Relaxed structures: amorphous Co65B24Nb6Fe5

A learned potential made each cell by melting and quenching, and DFT then relaxed it at 0 K.

A cell of the glass, with its volume free (B24Co64Fe5Nb6), relaxed in r2SCAN:
99
Lattice="9.9524 0 0 0 9.9524 0 0 0 9.9524" pbc="T T T"
B 9.827 0.591 0.108
B 2.499 2.423 0.077
Co 3.847 9.056 0.132
Co 1.593 8.075 0.242
Co 7.783 7.449 0.284
B 5.76 9.859 0.477
Co 4.34 1.532 0.627
Co 0.455 2.484 0.578
Co 2.033 4.346 0.736
Co 8.544 3.686 1.112
Nb 9.791 5.876 1.142
Co 9.438 8.769 1.119
Co 4.515 3.998 1.349
Co 3.175 6.391 1.34
Co 5.437 7.774 1.295
Co 6.9 5.596 1.404
Co 6.579 1.689 1.619
B 3.083 0.478 1.714
Co 8.871 1.084 1.743
B 6.681 3.62 2.026
B 5.051 5.828 1.967
Co 7.25 9.189 2.044
Co 2.286 2.317 2.082
Co 1.159 0.023 2.243
Co 3.142 8.565 2.371
B 1.667 5.669 2.548
Co 5.079 0.062 2.593
Co 0.988 7.643 2.612
Co 8.497 7.325 2.737
Co 0.551 3.959 2.849
Co 4.551 2.421 3.025
B 4.383 7.041 2.95
Co 3.116 4.476 3.219
Co 8.232 5.132 3.205
Co 8.076 2.842 3.336
B 7.794 0.797 3.396
Co 6.326 6.913 3.495
Co 5.7 4.46 3.555
Co 3.116 0.725 3.744
Nb 0.361 1.667 3.946
Co 2.753 6.721 3.969
Co 9.25 9.144 4.045
B 2.518 2.653 4.134
Co 4.471 8.441 4.35
Co 6.675 9.411 4.458
B 9.385 3.957 4.575
Nb 0.371 6.134 4.575
Nb 6.244 2.1 4.83
Nb 1.781 9.017 4.78
B 8.243 0.711 5.109
Co 4.885 6.011 5.212
Co 3.808 3.64 5.306
Co 7.385 4.699 5.256
Co 7.919 7.103 5.276
B 2.647 5.363 5.491
Co 1.221 3.69 5.672
Fe 4.385 0.215 5.836
Co 8.692 2.597 5.761
B 8.272 9.032 5.916
Co 2.417 1.543 5.988
B 5.613 4.119 6.204
Fe 3.086 7.446 6.289
Co 5.912 8.165 6.299
Co 0.099 7.92 6.504
Nb 0.04 0.648 6.685
Co 7.096 0.575 6.875
Fe 9.079 5.108 6.861
Co 4.967 2.267 7.018
B 2.978 3.128 7.115
Co 1.475 5.832 7.161
Fe 6.51 5.879 7.156
Co 3.904 5.116 7.298
B 4.756 6.973 7.39
B 9.487 3.024 7.541
Co 7.237 3.294 7.486
Co 2.263 9.382 7.531
Co 7.928 8.054 7.733
B 5.548 4.093 8.072
B 1.461 7.634 8.079
Fe 5.147 9.583 8.063
Co 1.406 2.429 8.206
Co 3.454 1.176 8.335
B 2.172 4.327 8.333
Co 8.758 1.532 8.698
Co 9.684 6.808 8.732
Co 3.319 7.166 8.739
Co 0.016 9.143 8.699
Co 0.227 4.431 8.938
Co 5.918 7.69 8.927
Co 6.186 1.545 8.974
Co 3.874 3.45 9.033
B 8.445 3.438 9.073
Co 7.809 5.395 9.057
B 1.605 6.054 9.333
B 3.269 5.314 9.466
Co 7.565 9.663 9.548
Co 5.186 5.639 9.603
Co 1.869 0.526 9.916
Co 6.43 3.574 9.882

A cell of the glass, with its volume free (B24Co66Fe5Nb6), relaxed in r2SCAN:
101
Lattice="10.0244 0 0 0 10.0244 0 0 0 10.0244" pbc="T T T"
Fe 5.622 4.187 0.07
Co 6.516 1.886 0.295
Co 6.535 8.926 0.524
Co 8.881 1.228 0.746
B 4.073 5.669 0.702
Nb 9.219 8.53 0.655
Co 0.04 5.647 0.874
B 3.025 1.164 1.031
Co 1.084 0.627 1.091
Co 2.185 4.721 1.144
Nb 6.756 6.358 1.185
B 0.223 2.737 1.282
Co 4.895 0.347 1.543
Co 4.487 7.655 1.466
Nb 8.011 3.634 1.57
Co 2.377 8.727 1.635
Co 4.386 2.746 1.716
B 2.963 6.436 1.926
B 6.258 2.02 2.243
Co 2.039 2.689 2.238
Co 7.479 0.457 2.429
B 5.915 8.786 2.421
Co 4.53 5.043 2.513
Co 1.04 6.866 2.603
Co 8.744 5.977 2.748
Co 7.779 8.15 2.694
Co 0.229 4.088 2.89
Co 0.266 9.208 2.856
Co 2.921 0.732 3.035
Co 9.724 1.676 3.029
B 5.628 3.321 3.249
B 4.302 9.13 3.229
Co 5.638 6.968 3.487
Fe 2.295 5.036 3.555
Co 6.693 4.904 3.747
Co 3.304 7.316 3.729
B 2.238 9.036 3.654
Co 5.241 1.239 3.853
Co 7.565 2.562 3.877
B 9.455 7.56 3.894
B 8.625 4.373 4.022
B 1.5 2.897 4.108
Fe 3.61 3.004 4.163
Co 6.124 9.144 4.428
Co 8.578 9.471 4.456
Co 0.817 0.479 4.728
Co 0.11 5.721 4.842
Co 7.578 6.946 4.779
Co 4.27 5.251 5.036
Co 1.306 7.974 4.975
B 8.912 1.421 5.097
Co 3.573 9.595 5.134
Co 9.896 3.127 5.162
Co 5.634 3.235 5.338
B 2.523 6.434 5.461
Co 6.999 1.046 5.638
B 6.204 5.439 5.595
B 4.46 1.516 5.77
Co 2.301 1.834 5.787
Co 1.942 4.397 5.766
Co 7.692 4.057 5.932
Nb 5.021 7.475 5.99
Co 9.324 7.634 6.052
B 5.325 9.973 6.246
B 0.391 1.506 6.467
Co 9.097 0.044 6.636
Co 7.246 8.749 6.594
Co 1.379 9.58 6.89
Co 3.802 3.181 6.998
Co 7.467 6.214 7.04
Co 9.566 4.852 7.054
Co 8.713 2.331 7.212
Co 1.175 6.842 7.242
Co 3.22 5.687 7.292
Co 5.531 4.806 7.402
Co 3.648 0.539 7.455
Co 1.064 3.101 7.503
Co 3.15 8.182 7.514
Nb 6.04 1.96 7.688
Co 5.535 9.126 8.074
B 2.593 2.07 8.158
Co 9.482 8.38 8.16
Co 7.503 3.906 8.578
Fe 0.173 0.965 8.719
Co 7.765 0.12 8.791
Co 1.248 5.071 8.841
Co 7.339 7.717 8.779
B 6.794 5.667 8.941
Co 8.887 5.946 9.011
Nb 4.891 6.87 8.952
Fe 3.473 4.26 9.133
B 8.137 2.084 9.152
B 2.376 0.748 9.345
B 0.565 7.042 9.331
Co 1.441 8.924 9.271
Co 9.634 3.489 9.44
B 5.551 0.381 9.515
Co 4.15 1.87 9.494
Co 3.75 9.252 9.679
Co 1.761 2.688 9.887
Co 2.513 6.878 9.909

A cell of the glass, with its volume free (B24Co64Fe5Nb6), relaxed in r2SCAN:
99
Lattice="9.9485 0 0 0 9.9485 0 0 0 9.9485" pbc="T T T"
Co 4.057 8.587 0.11
Fe 9.499 0.762 0.204
B 0.905 2.75 0.163
B 4.315 2.259 0.326
Co 6.425 2.282 0.317
Co 8.849 3.051 0.348
B 6.076 8.921 0.266
Nb 2.334 0.797 0.411
Co 5.989 6.786 0.351
B 0.099 8.737 0.54
Co 8.093 8.076 0.984
B 1.748 6.095 1.121
Co 3.75 6.409 1.092
Nb 2.906 3.872 1.195
Co 8.147 5.566 1.224
Co 0.471 4.63 1.33
Co 5.532 4.447 1.369
Co 7.376 0.316 1.461
Co 4.94 0.685 1.466
Co 1.846 8.12 1.533
B 7.436 3.645 1.627
B 8.403 1.946 1.982
B 4.673 2.612 2.033
B 3.702 9.137 1.964
Co 0.626 2.162 2.119
Co 5.686 8.414 2.179
Co 9.841 9.706 2.293
Co 2.268 0.234 2.803
Nb 9.783 6.874 2.751
B 7.26 6.98 2.765
Co 6.507 2.274 2.905
Co 2.233 5.66 3.016
Co 5.151 6.282 2.97
B 6.292 0.152 3.134
Fe 8.998 3.66 3.195
B 1.283 3.931 3.165
Co 2.946 2.372 3.259
Co 7.041 4.937 3.318
Co 3.208 7.911 3.462
Co 7.969 8.837 3.455
Co 4.78 4.048 3.626
Co 4.41 9.933 3.841
B 0.752 0.912 3.868
Co 8.686 1.327 3.987
Fe 0.95 8.84 4.27
B 1.727 6.883 4.527
Co 0.892 2.675 4.658
Co 4.736 2.111 4.836
Co 0.367 5.109 4.798
Co 8.164 6.58 4.806
Nb 5.852 8.051 4.775
Co 2.805 4.005 4.938
Co 3.764 6.095 4.86
Co 6.594 0.673 4.97
B 8.307 4.646 4.991
Co 2.567 0.815 5.173
Co 6.973 3.153 5.23
B 0.129 7.174 5.21
Co 5.929 5.42 5.479
Co 8.674 8.835 5.721
Co 3.3 8.347 5.815
Co 0.322 0.652 5.976
Co 9.248 3.189 6.202
Co 4.594 0.145 6.438
Co 1.89 6.192 6.392
B 1.576 2.132 6.533
B 4.696 6.825 6.524
Co 8.171 1.064 6.572
B 6.677 9.47 6.615
Co 1.156 8.503 6.709
Co 3.642 2.482 6.795
Co 7.125 7.385 6.835
Co 1.459 3.996 6.915
Co 7.789 5.036 6.931
Co 5.918 1.937 7.046
Co 3.805 4.884 6.999
B 5.968 3.989 7.069
Co 9.449 6.78 7.099
Co 2.29 0.624 7.588
Co 7.732 2.872 8.048
Co 5.677 5.867 8.004
Co 3.388 7.207 8.049
Fe 5.502 8.423 8.095
Co 0.179 1.948 8.201
B 1.301 6.862 8.191
B 3.506 9.213 8.204
Co 9.274 8.816 8.375
Nb 9.756 4.638 8.623
Nb 7.279 0.318 8.798
Co 4.562 0.937 8.829
Co 2.486 2.82 8.807
Co 4.856 3.53 8.759
Co 7.874 6.781 8.928
Co 2.321 5.246 9.102
Co 1.573 8.807 9.058
Fe 6.987 4.556 9.419
B 4.573 5.317 9.615
B 2.339 7.165 9.774
Co 0.246 6.836 9.917

A cell of the glass, with its volume free (B24Co66Fe5Nb6), relaxed in r2SCAN:
101
Lattice="10.0264 0 0 0 10.0264 0 0 0 10.0264" pbc="T T T"
Co 9.976 5.467 0.093
B 8.234 4.426 0.249
B 9.976 7.394 0.158
B 3.575 1.461 0.255
Co 0.162 3.141 0.372
B 1.814 4.857 0.533
Co 3.161 3.351 0.622
Co 5.55 6.409 0.688
Co 9.054 0.911 0.822
Nb 5.937 2.248 0.817
B 4.958 4.403 0.862
Co 1.169 8.935 0.967
Co 1.579 1.475 1.326
Co 4.601 0.116 1.385
B 8.193 2.977 1.417
Co 8.183 6.492 1.412
Co 3.658 7.829 1.462
Co 8.985 8.613 1.514
Co 6.898 9.86 1.498
Co 6.821 4.665 1.665
Co 3.336 5.512 1.784
Nb 1.057 6.57 2.191
B 0.426 0.218 2.344
B 7.667 1.538 2.397
Co 1.542 3.747 2.44
Co 9.237 4.621 2.396
Fe 3.552 1.958 2.524
Co 2.649 9.754 2.674
Co 9.633 2.249 2.794
Co 4.834 3.851 2.896
Co 7.06 8.089 2.982
B 8.992 7.366 3.115
Co 5.143 6.329 3.236
Co 5.785 1.262 3.328
Co 4.97 8.951 3.285
Co 8.747 9.976 3.377
Co 0.659 8.608 3.537
Co 3.006 7.645 3.738
Nb 7.321 3.471 3.812
Co 7.508 6.022 3.887
Fe 1.367 1.364 4.075
B 7.672 1.248 4.212
Co 2.234 5.513 4.345
Co 2.761 3.223 4.415
Co 9.889 6.119 4.402
Co 0.383 3.826 4.498
B 4.12 4.856 4.491
Co 3.791 0.921 4.605
B 5.963 7.502 4.705
B 2.351 9.471 4.695
Co 8.766 8.141 4.941
Co 6.661 9.506 5.048
Co 5.038 2.998 5.161
B 6.52 1.71 5.371
Co 9.146 2.024 5.429
B 8.566 0.062 5.477
Co 5.876 5.159 5.494
Co 4.3 8.919 5.519
Co 4.133 6.68 5.661
Nb 1.453 7.647 5.832
Co 0.542 9.985 5.795
Co 8.378 4.823 5.851
B 3.44 2.252 6.083
Co 7.18 7.034 6.264
B 9.235 6.699 6.384
Co 3.356 4.501 6.482
Co 0.865 5.237 6.462
Co 1.538 2.61 6.611
B 9.831 3.616 6.566
Co 5.153 0.983 6.658
Fe 2.644 0.454 6.911
Co 7.535 0.937 7.03
Co 6.695 3.236 6.999
Co 8.737 8.746 7.19
B 8.655 2.623 7.311
B 6.934 5.306 7.362
B 5.176 4.727 7.486
Co 6.257 8.91 7.451
Co 2.749 6.491 7.669
Fe 3.923 8.513 7.715
Co 9.853 0.93 7.807
Co 5.421 6.624 8.099
Co 1.4 8.906 8.144
Co 8.816 4.577 8.2
Co 0.28 6.777 8.167
Nb 4.039 2.787 8.269
B 0.146 2.884 8.304
B 6.273 1.893 8.486
Co 1.636 4.302 8.591
Co 4.905 0.484 8.958
Co 1.773 1.587 9.03
Nb 7.778 6.986 9.006
Co 7.395 0.067 9.216
Co 8.067 2.516 9.231
Co 6.331 4.434 9.199
Co 3.863 5.177 9.296
Co 9.486 9.116 9.301
B 3.999 7.261 9.463
Fe 2.997 9.463 9.794
Co 2.026 6.878 9.872
Co 5.622 8.526 9.872
